Relaxed point defects in Zr5CN4 (R-3m)

Each is one defect in a periodic cell, named by the atoms that it adds and removes. Nearby atoms may have rearranged, and its site needn't be the most stable one. Unless it was free, the lattice is the bulk crystal's, which may come from another functional.

Cu in place of one Zr atom (C9CuN36Zr44), relaxed in LDA:
90
Lattice="-3.1968 3.6913 13.2904 -7.9919 -4.6142 13.2904 -1.5984 -0.9228 26.5808" pbc="T T T"
Zr -1.579 -0.911 2.664
C -1.635 -0.944 6.679
Zr -3.192 -1.843 7.971
Zr -1.602 0.924 7.981
N -4.794 -2.768 9.29
N -3.198 0.001 9.296
Zr -6.393 -3.691 10.644
Zr -4.794 -0.919 10.644
Zr -1.597 -0.922 10.64
Zr -3.197 1.848 10.644
N -4.798 -2.77 12.016
N -3.196 0.006 12.02
Zr -3.197 -1.846 13.272
N -6.392 -3.69 14.539
N -4.799 -0.923 14.541
N -1.597 -0.922 14.541
N -3.198 1.841 14.542
Zr -4.784 -2.762 15.909
Zr -3.198 -0.016 15.91
Zr -7.993 -2.795 15.956
N -6.335 -3.657 17.211
N -3.198 1.777 17.213
N -4.803 -0.919 17.273
N -1.592 -0.919 17.276
Zr -6.415 -1.891 18.58
Zr -3.197 -1.846 18.574
Zr -4.768 0.964 18.58
Cu -7.991 -4.614 19.267
C -4.801 -2.772 19.926
C -6.389 -0.003 19.92
C -3.197 0.006 19.925
C -7.992 -2.726 19.969
Zr -6.389 -3.689 21.274
Zr -7.992 -0.928 21.264
Zr -4.797 -0.921 21.263
Zr -1.596 -0.922 21.263
Zr -3.197 1.842 21.271
N -7.992 -4.614 22.588
N -9.591 -1.843 22.586
N -6.391 -1.843 22.585
N -3.196 -1.845 22.582
N -4.795 0.921 22.587
Zr -7.991 -2.767 23.93
Zr -4.791 -2.766 23.934
Zr -6.39 0 23.934
Zr -3.195 -0.002 23.935
N -7.989 -4.612 25.314
N -9.589 -1.845 25.312
N -6.392 -1.847 25.313
N -3.195 -1.844 25.313
N -4.79 0.921 25.31
Zr -9.59 -3.688 26.584
Zr -6.393 -3.691 26.574
Zr -7.994 -0.926 26.581
Zr -4.793 -0.926 26.583
Zr -1.599 -0.923 26.574
N -7.995 -2.769 27.841
N -4.796 -2.769 27.843
N -6.395 -0.003 27.831
N -3.201 0.001 27.832
Zr -7.99 -4.613 29.226
Zr -6.396 -1.85 29.225
Zr -9.614 -1.834 29.246
Zr -4.809 0.93 29.201
N -3.257 0.033 30.504
N -8.004 -2.763 30.566
N -4.785 -2.763 30.566
N -6.394 -0.009 30.563
Zr -9.619 -3.65 31.869
Zr -6.393 -3.691 31.887
Zr -8.042 -0.919 31.87
Zr -4.746 -0.919 31.871
C -7.996 -4.617 33.21
C -6.394 -1.841 33.21
C -4.79 0.919 33.215
C -9.553 -1.867 33.26
Zr -7.996 -2.766 34.554
Zr -6.393 -0.002 34.553
N -9.588 -3.693 35.876
N -7.989 -0.922 35.876
Zr -9.588 -1.846 37.22
N -9.589 -3.691 38.603
N -7.992 -0.921 38.603
Zr -11.186 -2.77 39.874
Zr -7.996 -2.769 39.871
Zr -6.395 0.003 39.874
N -9.592 -1.848 41.132
Zr -7.997 -0.923 42.516
N -9.592 -1.859 43.857
Zr -11.167 -2.814 45.159

Cu in place of one C atom (C8CuN36Zr45), relaxed in LDA:
90
Lattice="-3.1968 3.6913 13.2904 -7.9919 -4.6142 13.2904 -1.5984 -0.9228 26.5808" pbc="T T T"
Zr -0.003 -0.002 0.004
C -1.598 -0.923 6.651
Zr -3.204 -1.85 7.982
Zr -1.6 0.93 7.983
N -4.781 -2.76 9.32
N -3.191 -0.001 9.302
Zr -6.393 -3.691 10.64
Zr -1.596 -0.922 10.647
Zr -4.784 -0.919 10.663
Zr -3.19 1.839 10.664
N -4.795 -2.768 12.029
N -3.191 -0.002 12.027
Zr -6.392 -1.846 13.289
Zr -3.197 -1.846 13.29
Zr -1.599 0.921 13.292
N -3.195 1.842 14.547
N -6.39 -3.69 14.55
N -4.796 -0.929 14.554
N -1.599 -0.923 14.551
Zr -4.797 -2.77 15.934
Zr -3.206 -0.008 15.918
N -6.39 -3.689 17.278
N -4.798 -0.929 17.279
N -1.612 -0.931 17.261
N -3.217 1.856 17.254
Zr -7.984 -4.61 18.605
Zr -6.399 -1.841 18.598
Zr -3.19 -1.842 18.599
Zr -4.795 0.915 18.607
C -7.993 -2.767 19.936
C -4.795 -2.768 19.93
C -6.394 0 19.935
C -3.196 0 19.936
Zr -6.401 -3.696 21.266
Zr -4.795 -0.915 21.264
Zr -3.191 1.841 21.274
Zr -7.892 -0.98 21.382
Zr -1.699 -0.981 21.38
N -7.995 -4.616 22.593
N -9.589 -1.86 22.609
N -6.373 -1.856 22.617
N -3.215 -1.856 22.618
N -4.793 0.929 22.592
Zr -4.793 -2.767 23.95
Zr -7.993 -2.778 23.952
Zr -6.385 0.008 23.953
Zr -3.199 0.009 23.954
N -7.995 -4.616 25.321
N -9.587 -1.845 25.323
N -6.395 -1.842 25.324
N -3.192 -1.843 25.322
N -4.794 0.929 25.318
Zr -6.391 -3.69 26.577
Zr -7.991 -0.921 26.58
Zr -4.794 -0.924 26.581
Zr -3.198 1.846 26.582
N -7.995 -2.769 27.838
N -4.8 -2.771 27.84
N -6.399 0.002 27.844
N -3.199 0.003 27.838
Zr -7.992 -4.614 29.231
Zr -9.589 -1.837 29.209
Zr -6.4 -1.839 29.208
Zr -3.199 -1.847 29.212
Zr -4.807 0.919 29.209
N -4.777 -2.758 30.543
N -3.198 -0.023 30.544
N -7.994 -2.754 30.552
N -6.4 0.001 30.569
Zr -9.69 -3.635 31.779
Zr -6.293 -3.633 31.781
Zr -7.991 -0.93 31.888
Zr -4.802 -0.918 31.897
Cu -7.992 -4.614 33.226
C -9.589 -1.847 33.226
C -6.394 -1.846 33.225
C -4.795 0.923 33.227
Zr -6.387 -0.004 34.555
Zr -7.991 -2.654 34.673
N -9.602 -3.683 35.9
N -7.991 -0.9 35.908
Zr -9.599 -1.842 37.243
N -9.588 -3.689 38.614
N -7.99 -0.926 38.614
Zr -6.394 0.002 39.871
N -9.592 -1.848 41.129
Zr -9.582 -3.695 42.5
Zr -7.989 -0.932 42.498
N -9.579 -1.854 43.843
Zr -11.19 -2.883 45.07

Cu in place of one N atom (C9CuN35Zr45), relaxed in LDA:
90
Lattice="-3.1968 3.6913 13.2904 -7.9919 -4.6142 13.2904 -1.5984 -0.9228 26.5808" pbc="T T T"
C -1.601 -0.924 6.631
Zr -1.681 0.973 7.909
Zr -3.189 -1.841 7.983
N -4.791 -2.766 9.296
N -3.224 -0.005 9.3
Zr -3.187 1.845 10.637
Zr -6.383 -3.685 10.653
Zr -1.742 -1.006 10.72
Zr -4.791 -0.928 10.653
N -4.792 -2.767 12.052
N -3.219 0.021 12.052
Zr -7.991 -4.613 13.306
Zr -6.384 -1.849 13.313
Zr -3.201 -1.848 13.311
Zr -4.792 0.924 13.305
N -6.394 -3.692 14.571
N -4.796 -0.921 14.566
N -1.59 -0.918 14.558
N -3.185 1.841 14.563
Zr -4.792 -2.766 15.93
Zr -3.196 0.003 15.932
N -6.389 -3.689 17.28
N -4.795 -0.923 17.272
N -1.595 -0.921 17.273
N -3.195 1.846 17.279
Zr -7.988 -4.612 18.604
Zr -6.397 -1.838 18.582
Zr -3.193 -1.843 18.58
Zr -4.799 0.926 18.582
C -7.989 -2.76 19.923
C -4.781 -2.76 19.911
C -6.391 0.002 19.929
C -3.194 -0.012 19.91
Zr -6.306 -3.641 21.2
Zr -3.195 1.749 21.2
Zr -7.989 -0.925 21.274
Zr -4.799 -0.917 21.271
Zr -1.589 -0.918 21.272
N -9.595 -1.812 22.59
N -6.382 -1.811 22.588
N -3.191 -1.843 22.592
N -4.813 0.902 22.59
Cu -7.988 -4.612 22.711
Zr -4.796 -2.769 23.924
Zr -6.396 0.006 23.943
Zr -3.193 0.009 23.928
Zr -7.988 -2.595 24.007
N -7.987 -4.611 25.281
N -9.616 -1.83 25.345
N -6.36 -1.832 25.343
N -3.194 -1.844 25.305
N -4.788 0.893 25.343
Zr -9.577 -3.697 26.567
Zr -6.404 -3.697 26.569
Zr -7.99 -0.914 26.604
Zr -4.793 -0.921 26.595
N -7.991 -2.774 27.849
N -4.805 -2.774 27.85
N -6.392 -0.002 27.857
N -3.195 0.013 27.853
Zr -7.993 -4.615 29.229
Zr -9.592 -1.844 29.226
Zr -6.391 -1.844 29.227
Zr -3.196 -1.845 29.231
Zr -4.792 0.922 29.223
N -7.983 -2.77 30.567
N -4.8 -2.771 30.566
N -6.393 0 30.563
N -3.195 0.002 30.569
Zr -9.579 -3.686 31.87
Zr -6.39 -3.689 31.888
Zr -7.987 -0.93 31.873
Zr -4.794 -0.928 31.872
C -7.988 -4.612 33.219
C -9.581 -1.847 33.213
C -6.39 -1.845 33.219
C -4.804 0.931 33.201
Zr -7.993 -2.765 34.565
Zr -6.391 -0.006 34.562
N -9.563 -3.712 35.88
N -7.956 -0.93 35.879
Zr -9.438 -1.929 37.298
N -9.59 -3.721 38.635
N -7.963 -0.901 38.633
Zr -11.187 -2.754 39.857
N -9.595 -1.842 41.139
Zr -9.59 -3.693 42.517
Zr -7.989 -0.921 42.517
N -9.587 -1.837 43.857
Zr -11.179 -2.761 45.16
